Relaxed structures: amorphous La69Hf23Sc8 oxide

A learned potential made each cell by melting and quenching, and DFT then relaxed it at 0 K.

A cell of the glass, with its volume free (Hf9La27O63Sc3), relaxed in r2SCAN+rVV10:
102
Lattice="11.6587 0 0 0 11.6587 0 0 0 11.6587" pbc="T T T"
O 8.724 9.605 0.007
La 9.42 0.759 0.401
O 9.914 6.86 0.366
O 1.873 8.152 0.424
La 1.859 1.232 0.513
La 5.247 4.029 0.692
O 11.557 4.059 0.706
La 8.971 4.385 0.776
O 7.049 0.567 0.91
O 3.818 2.182 1.145
O 3.602 5.621 1.107
La 1.299 5.924 1.23
La 6.036 10.144 1.218
O 1.04 10.509 1.199
La 10.567 8.882 1.344
O 4.42 8.357 1.594
O 11.656 1.472 1.78
O 6.986 5.278 1.863
O 7.313 8.292 2.131
O 3.897 11.218 2.131
O 9.2 2.461 2.215
O 9.647 10.794 2.31
Sc 11.264 3.29 2.679
La 2.554 9.298 2.676
O 0.465 7.655 2.789
Hf 4.293 1.349 2.942
O 5.831 2.631 3.044
O 9.92 4.912 3.028
La 5.489 6.921 3.126
O 1.092 4.664 3.215
La 7.687 1.057 3.365
La 11.268 0.115 3.624
O 6.594 10.7 3.67
O 2.627 1.938 3.805
La 8.339 9.145 4.122
La 7.95 4.404 4.248
La 11.251 6.206 4.437
O 11.331 2.345 4.546
O 4.447 8.841 4.517
O 4.067 5.919 4.712
O 1.227 10.414 4.701
O 7.434 6.544 4.759
La 2.764 4.108 4.873
O 9.314 11.317 4.89
O 4.688 0.628 5.007
O 10.113 8.11 5.322
Sc 5.524 10.348 5.425
O 7.31 2.173 5.493
La 2.426 0.515 5.81
O 9.73 4.612 5.859
O 0.847 4.889 6.026
O 7.222 9.222 6.235
Hf 11.189 3.262 6.345
La 3.852 7.585 6.42
Hf 5.674 1.774 6.583
La 0.131 9.197 6.635
O 4.307 3.296 6.734
O 1.582 7.389 6.804
La 8.48 7.001 6.912
La 8.564 0.116 6.957
O 1.421 2.316 6.997
O 6.252 11.553 7.031
O 4.205 9.871 7.174
O 10.114 1.854 7.363
O 1.479 10.959 7.615
O 3.72 1.042 7.941
O 7.625 5.192 7.887
Hf 0.954 5.772 7.915
O 10.845 6.938 7.96
O 10.303 10.431 7.985
O 5.364 7.279 8.138
O 6.696 2.33 8.246
O 2.812 4.978 8.233
O 11.393 4.107 8.271
Hf 2.96 2.906 8.487
La 5.508 4.976 8.625
La 6.268 9.439 8.647
La 8.758 3.391 8.779
Hf 3.264 10.794 8.762
La 0.069 0.824 8.872
O 8.714 7.993 9.37
O 8.027 11.217 9.426
O 2.653 9.023 9.638
Hf 9.501 9.888 9.844
O 4.428 3.121 9.874
O 4.917 10.969 9.889
O 1.546 2.579 9.958
Hf 10.472 6.798 9.977
O 0.667 5.892 10.07
O 9.68 4.975 10.228
La 6.081 1.299 10.262
Sc 11.616 3.836 10.35
O 2.005 11.495 10.291
O 10.358 2.231 10.357
O 11.232 8.643 10.446
O 10.975 11.103 10.694
O 5.74 5.804 10.799
O 5.956 8.683 10.912
O 7.492 3.103 10.991
Hf 1.221 9.696 10.954
La 3.967 7.446 11.069
La 7.522 7.266 11.639

A cell of the glass, with its volume free (Hf9La27O63Sc3), relaxed in r2SCAN+rVV10:
102
Lattice="11.6669 0 0 0 11.6669 0 0 0 11.6669" pbc="T T T"
O 0.734 9.876 0.057
O 3.619 10.156 0.11
O 0.714 5.172 0.192
Hf 2.282 8.647 0.223
La 8.175 6.478 0.59
La 0.489 0.544 0.693
O 4.085 7.548 0.819
La 8.788 1.87 0.95
O 1.794 2.865 1.062
La 5.741 9.488 1.089
O 4.735 3.45 1.181
La 2.871 5.381 1.239
Hf 11.579 3.758 1.491
Hf 3.541 1.779 1.583
O 9.72 7.935 1.565
O 8.291 11.603 1.858
O 9.933 4.89 1.998
O 1.66 7.827 1.971
O 2.168 0.361 2.306
Sc 9.391 9.815 2.274
O 11.022 11.011 2.265
O 10.867 2.126 2.409
O 5.01 0.718 2.519
O 7.303 5.716 2.633
O 7.325 9.366 2.834
O 7.741 2.785 2.957
O 1.031 4.765 2.957
La 11.261 6.935 3.041
La 1.114 9.976 3.326
O 3.399 2.77 3.378
La 5.576 3.792 3.419
Hf 8.686 4.561 3.616
O 3.714 5.41 3.615
La 6.956 0.152 3.743
O 10.131 9.074 3.99
O 3.505 9.942 4.155
La 3.434 7.678 4.337
La 3.372 0.598 4.5
Hf 2.282 4.147 4.469
O 9.594 6.176 4.593
La 7.805 7.906 4.555
La 11.054 1.376 4.713
O 1.023 7.984 4.784
O 9.736 3.424 5.021
O 1.537 2.381 5.137
O 7.105 4.651 5.116
O 8.808 0.544 5.325
O 5.697 7.555 5.258
O 0.815 11.138 5.338
O 5.649 1.919 5.43
O 6.671 10.489 5.674
O 1.121 5.009 5.942
O 3.648 3.804 6.222
La 11.05 9.053 6.235
La 7.825 2.647 6.265
La 10.378 5.139 6.647
O 3.473 7.492 6.644
O 8.683 8.853 6.637
O 3.779 0.369 6.728
La 5.615 5.764 6.744
Hf 8.31 10.901 6.875
La 4.97 9.558 7.022
Sc 1.506 3.325 7.099
O 0.064 1.925 7.241
Hf 4.593 2.205 7.241
O 11.057 7.053 7.711
O 10.226 10.903 7.694
La 1.603 11.604 7.69
O 7.846 5.901 7.787
La 1.738 7.145 7.89
O 8.096 1.004 7.966
O 6.032 3.542 7.976
O 9.243 3.561 8.003
O 0.918 9.373 8.077
O 5.648 7.637 8.322
O 2.838 2.379 8.361
O 7.125 10.304 8.499
O 0.651 4.486 8.661
La 7.953 7.991 8.826
O 3.584 10.319 8.83
La 10.288 1.74 9.042
O 5.339 1.096 9.067
Sc 7.876 4.456 9.209
Hf 7.314 0.357 9.728
O 0.631 0.568 9.842
La 10.968 9.974 9.851
La 11.165 6.149 10.147
O 9.811 8.058 10.245
La 1.685 3.146 10.321
La 4.797 6.868 10.33
O 2.096 7.464 10.32
Hf 4.214 11.434 10.287
O 9.177 0.041 10.516
O 7.55 2.325 10.515
La 5.267 3.193 10.548
O 6.417 5.231 10.477
O 9.179 5.211 10.519
O 3.482 4.755 10.625
O 6.036 11.14 11.074
O 3.461 1.413 11.206
O 6.698 8.06 11.244
O 10.973 2.659 11.427

A cell of the glass, with its volume free (Hf9La27O63Sc3), relaxed in r2SCAN+rVV10:
102
Lattice="11.6674 0 0 0 11.6674 0 0 0 11.6674" pbc="T T T"
O 4.66 8.819 0.192
O 1.54 5.426 0.505
La 8.648 10.734 0.555
La 4.79 11.186 0.78
La 10.326 2.6 1.139
La 0.797 10.985 1.125
O 8.237 1.532 1.185
O 3.609 3.875 1.288
La 11.223 6.869 1.526
O 10.489 9.548 1.526
O 6.766 9.598 1.582
O 0.867 1.829 1.75
O 9.632 4.856 1.676
O 4.211 6.462 1.732
Hf 5.725 7.851 1.674
O 7.084 6.411 1.885
La 5.671 4.409 2.179
O 1.736 7.617 2.185
Hf 2.528 5.339 2.372
O 2.944 10.979 2.55
O 5.764 0.572 2.796
O 0.615 5.104 2.978
O 8.302 11.109 2.982
Sc 7.798 1.405 3.254
O 5.183 8.564 3.436
O 7.154 3.292 3.642
O 10.08 7.065 3.613
Sc 6.495 10.301 3.619
O 9.838 2.178 3.735
O 2.863 3.584 3.667
La 2.827 8.997 3.801
La 9.72 9.382 3.778
La 8.877 5.039 3.855
La 0.601 2.94 3.959
La 3.909 0.987 4.178
O 2.766 6.226 4.417
O 5.267 5.04 4.516
O 0.547 9.166 4.623
La 0.456 6.764 4.792
O 7.552 9.125 4.87
O 10.813 4.692 5.138
O 5.133 10.89 5.144
O 9.981 11.079 5.241
O 7.716 1.199 5.403
Hf 3.545 4.507 5.408
La 5.793 7.218 5.44
Hf 9.741 1.396 5.744
O 0.146 1.561 5.857
O 4.309 2.63 5.893
O 7.573 5.622 5.891
O 2.628 11.492 5.93
O 3.715 8.647 6.105
La 6.652 3.253 6.161
O 1.665 3.844 6.212
La 0.315 10.714 6.394
O 9.298 3.119 6.831
Hf 11.474 4.442 6.949
La 8.09 10.248 6.911
Hf 4.153 10.468 6.868
O 0.732 6.213 7.018
O 4.288 5.423 7.128
O 9.667 8.581 7.375
O 9.87 0.263 7.544
O 6.562 8.132 7.453
La 2.034 2.008 7.676
La 8.334 6.649 7.838
La 2.786 7.261 7.87
O 5.906 10.847 7.892
O 1.12 9.355 8.122
O 10.29 5.335 8.398
O 3.462 0.235 8.463
O 5.889 2.381 8.546
O 11.546 3.044 8.501
O 0.736 0.256 8.896
Hf 9.36 3.455 8.862
O 3.664 9.374 8.863
O 7.683 4.501 9.063
Sc 5.292 0.63 9.181
La 4.897 4.559 9.402
La 11.023 8.323 9.387
Hf 10.428 0.343 9.5
Hf 2.12 10.542 9.544
O 8.877 1.639 9.628
O 2.658 3.519 9.561
La 5.903 8.806 9.648
O 1.385 6.886 9.675
O 4.328 6.73 9.783
O 9.666 10.277 9.928
O 7.705 7.472 10.092
La 0.441 4.919 10.178
O 6.437 11.208 10.678
O 9.956 3.827 10.802
La 7.049 2.228 10.988
O 10.546 6.698 11.033
O 1.146 9.409 10.952
O 4.783 1.603 11.122
O 2.594 11.593 11.3
La 8.347 5.699 11.43
La 2.737 7.496 11.481
O 10.769 0.542 11.555
La 2.641 2.394 11.644
O 6.359 4.303 11.553

A cell of the glass, with its volume free (Hf9La27O63Sc3), relaxed in r2SCAN+rVV10:
102
Lattice="11.7872 0 0 0 11.7872 0 0 0 11.7872" pbc="T T T"
O 10.613 9.054 0.333
O 6.314 7.292 0.636
O 3.56 6.859 0.688
O 0.54 2.269 0.814
O 4.815 2.711 0.865
O 9.715 3.056 0.854
O 9.495 6.456 0.952
La 7.421 2.271 1.123
La 8.309 8.511 1.228
O 7.316 4.479 1.706
La 5.071 5.181 1.654
La 4.614 8.751 1.846
O 6.624 10.091 1.75
La 0.032 10.531 1.947
O 10.239 0.716 1.988
La 2.713 2.347 2.028
O 1.836 8.866 2.106
O 11.541 4.561 2.185
La 1.206 6.381 2.41
Hf 10.975 2.649 2.579
O 2.939 4.621 2.609
O 2.976 0.216 2.914
La 9.223 5.423 2.94
O 6.94 1.338 3.227
La 8.397 11.29 3.257
O 10.114 9.676 3.386
O 5.262 6.771 3.54
O 0.769 2.073 3.616
O 10.996 6.805 3.817
O 8.112 7.69 3.768
O 9.578 3.293 3.873
La 5.06 11.739 4.084
O 4.5 9.271 4.153
O 0.766 10.943 4.345
O 3.402 2.352 4.586
O 1.961 6.596 4.597
Hf 6.282 8.224 4.615
Hf 1.913 0.81 4.726
O 6.867 10.181 4.738
La 2.172 9.016 4.75
La 3.634 5.009 4.893
Hf 9.9 8.184 4.908
O 8.868 0.445 5.283
La 7.81 2.513 5.368
O 5.806 3.953 5.675
O 3.37 11.607 5.806
O 6.083 0.984 6.03
La 0.013 5.691 5.983
O 11.768 8.482 5.982
La 10.845 11.302 6.121
O 9.545 6.617 6.175
O 9.176 9.449 6.358
O 0.988 1.036 6.517
O 6.309 7.821 6.523
La 4.317 2.221 6.767
O 2.179 4.166 6.786
O 4.083 6.293 6.948
O 2.614 8.867 7.031
La 7.368 10.999 6.953
O 11.011 3.99 7.35
La 6.273 5.273 7.469
O 8.112 2.988 7.778
Sc 4.508 8.141 7.804
O 1.08 6.507 7.906
Hf 0.723 8.518 7.928
O 0.08 10.527 7.972
La 2.709 11.109 8.075
O 9.274 0.295 8.156
La 0.863 2.571 8.243
La 8.487 7.792 8.188
O 4.919 10.11 8.243
Hf 2.769 5.39 8.347
O 4.538 4.094 8.412
Sc 9.595 4.109 8.655
O 3.13 1.511 8.757
O 8.137 5.545 8.765
O 7.926 9.91 9.049
O 6.006 7.578 9.192
O 10.847 8.184 9.183
Sc 8.056 1.57 9.339
O 6.214 0.819 9.363
O 3.374 7.047 9.491
O 1.747 9.412 9.473
La 10.223 10.581 9.719
O 1.908 4.173 9.753
O 10.732 2.572 9.936
La 6.097 10.389 10.205
La 4.865 2.781 10.28
O 10.248 5.368 10.283
O 7.323 3.065 10.624
O 8.558 7.76 10.701
Hf 4.933 7.076 10.804
O 5.382 5.132 10.99
Hf 10.515 7.314 11.033
O 8.801 0.577 11.08
La 7.869 5.381 11.188
O 4.385 9.141 11.281
La 0.171 4.328 11.42
La 2.031 8.433 11.368
O 11.645 11.538 11.397
Hf 10.57 1.392 11.664
O 0.549 6.654 11.759

A cell of the glass, with its volume free (Hf9La27O63Sc3), relaxed in r2SCAN+rVV10:
102
Lattice="11.6018 0 0 0 11.6018 0 0 0 11.6018" pbc="T T T"
O 0.235 0.317 0.202
O 3.019 0.723 0.347
O 0.729 6.309 0.253
La 2.837 7.49 0.584
O 1.308 9.288 0.569
O 1.4 2.726 0.962
La 5.005 4.066 1.059
O 4.505 9.104 1.128
La 8.109 10.156 1.128
La 5.163 0.278 1.304
La 10.449 2.024 1.309
O 8.015 2.311 1.282
La 7.501 6.539 1.303
O 10.011 8.485 1.307
Sc 1.6 4.655 1.481
O 11.148 4.452 1.636
Hf 10.629 6.487 1.577
O 3.389 5.765 2.069
La 11.535 10.129 2.355
O 9.649 11.352 2.401
O 6.411 4.981 2.668
La 2.478 1.769 2.848
O 4.896 2.241 2.756
O 9.197 5.928 2.87
O 6.573 10.937 2.882
O 0.336 6.826 3.085
O 7.225 8.167 3.138
O 1.845 3.939 3.415
La 4.987 8.937 3.389
La 7.668 2.869 3.509
O 3.705 11.148 3.468
O 10.083 2.485 3.558
O 0.829 0.338 3.71
La 11.14 4.525 4.18
O 1.772 9.248 4.163
O 10.528 9.211 4.388
La 3.695 5.159 4.497
La 7.409 6.155 4.692
Hf 0.455 7.939 4.756
La 8.201 9.86 4.822
La 5.301 0.564 4.912
O 5.068 7.036 4.968
Hf 2.231 11.081 5.042
La 10.651 0.946 5.22
O 7.812 0.999 5.211
O 6.014 3.99 5.237
O 8.812 4.282 5.194
O 3.019 1.386 5.278
O 1.841 6.435 5.407
O 5.938 9.866 5.376
O 0.037 2.933 5.977
O 10.915 6.022 6.221
O 8.348 7.761 6.154
O 3.49 10.264 6.441
O 0.91 11.525 6.54
O 3.664 4.084 6.706
O 0.188 8.377 6.791
La 4.99 8.363 6.92
O 5.584 1.501 7.128
Hf 5.626 3.647 7.079
La 9.687 3.893 7.193
Hf 7.742 1.07 7.298
La 2.009 2.46 7.27
Hf 1.176 6.461 7.331
O 8.196 10.697 7.267
Hf 9.883 7.433 7.418
O 9.723 1.488 7.494
O 7.506 3.151 7.918
O 2.84 7.431 7.939
O 5.748 5.5 8.002
La 1.847 9.76 8.016
O 1.42 4.802 8.332
O 9.174 5.778 8.405
O 6.158 8.896 8.845
O 11.489 7.014 8.927
O 8.999 8.455 8.919
O 7.241 0.661 9.21
O 3.714 2.812 9.16
La 3.682 5.322 9.201
Sc 7.785 10.162 9.219
O 2.206 0.622 9.4
La 4.802 0.612 9.398
La 7.275 6.619 9.513
La 10.81 0.734 9.562
O 0.698 2.717 9.653
O 0.41 10.228 9.684
O 3.455 9.929 10.053
La 11.215 4.883 10.23
La 7.555 2.745 10.608
O 9.853 2.73 10.591
O 4.493 7.03 10.626
La 10.643 8.577 10.602
O 9.256 10.636 10.607
Hf 2.315 2.387 10.722
Sc 5.264 8.984 10.786
O 6.194 10.791 11.072
Hf 1.866 10.875 11.074
O 6.652 4.926 11.171
O 5.357 2.064 11.261
O 2.863 4.356 11.278
O 7.188 8.242 11.346
O 9.534 6.207 11.415

A cell of the glass, with its volume free (Hf9La27O63Sc3), relaxed in r2SCAN+rVV10:
102
Lattice="11.7124 0 0 0 11.7124 0 0 0 11.7124" pbc="T T T"
O 1.41 2.674 0.041
Hf 7.356 7.812 0.151
La 8.736 4.418 0.389
O 4.139 1.809 0.619
Hf 11.255 1.867 0.592
O 3.227 4.436 0.744
O 5.454 7.98 0.765
Hf 4.134 6.23 0.926
O 10.5 5.789 0.997
O 2.112 7.065 0.961
O 11.543 9.311 0.977
O 5.866 5.073 1.075
O 10.034 0.317 1.162
O 6.872 11.508 1.38
O 8.505 8.29 1.616
O 6.61 2.403 1.69
O 4.042 11.047 1.713
Hf 2.566 2.809 1.783
O 10.141 2.965 1.987
Hf 5.168 0.853 2.229
O 0.844 1.516 2.268
La 3.338 8.991 2.57
La 8.472 1.361 2.812
La 11.334 10.833 2.815
Hf 6.295 4.01 2.873
O 1.533 4.133 2.884
O 4.12 6.718 2.865
La 9.984 6.93 2.991
O 7.879 5.222 3.068
La 7.128 9.869 3.13
O 3.72 1.948 3.259
Sc 11.535 3.206 3.584
O 1.825 10.522 3.647
O 9.093 11.005 3.817
O 6.137 0.242 3.866
O 11.17 8.76 4.136
O 5.179 8.994 4.07
O 4.93 4.614 4.18
O 7.101 2.855 4.348
La 6.143 6.823 4.382
O 8.312 7.964 4.383
O 10.949 4.886 4.521
La 2.704 5.741 4.532
O 2.366 8.022 4.586
O 9.869 2.15 4.659
La 2.542 0.805 5.006
O 0.732 2.305 5.288
Hf 1.115 9.349 5.257
O 11.684 11.27 5.299
La 8.748 4.289 5.477
La 9.458 9.521 5.749
La 6.874 0.833 6.019
Hf 10.768 1.103 6.066
O 4.394 6.787 6.119
O 6.965 10.139 6.145
O 6.982 5.585 6.152
La 4.568 9.034 6.402
O 2.541 10.397 6.369
O 4.403 1.298 6.46
La 5.172 3.832 6.471
O 2.875 4.335 6.472
La 0.373 4.334 6.795
O 9.21 0.136 6.907
O 1.073 6.476 6.956
O 0.091 9.187 7.029
O 7.7 2.885 7.097
O 9.849 5.259 7.564
O 11.173 2.158 7.76
O 8.987 8.316 7.883
La 3.057 6.092 8.287
La 7.359 6.386 8.267
La 11.079 7.289 8.324
O 5.966 8.362 8.329
Sc 1.599 9.972 8.273
O 6.331 0.471 8.376
Sc 4.29 0.692 8.432
La 7.604 10.152 8.427
O 5.347 4.925 8.512
O 3.023 8.606 8.508
O 2.309 0.06 8.825
La 8.96 2.327 8.885
O 1.377 4.423 9.135
La 1.294 2.181 9.366
O 3.824 2.298 9.422
O 0.277 9.459 9.84
O 8.713 0.23 9.964
La 4.652 8.808 10.25
O 4.679 11.198 10.22
O 0.605 6.863 10.284
O 7.324 2.963 10.55
La 5.07 3.889 10.606
O 4.092 6.391 10.58
O 7.886 6.27 10.727
O 7.395 9.386 10.728
O 0.183 0.493 10.914
O 10.457 3.175 10.936
La 6.658 0.632 10.982
La 10.22 10.568 11.009
La 2.797 0.056 11.448
Hf 1.092 8.407 11.465
O 2.739 9.483 11.548
La 0.81 5.09 11.644
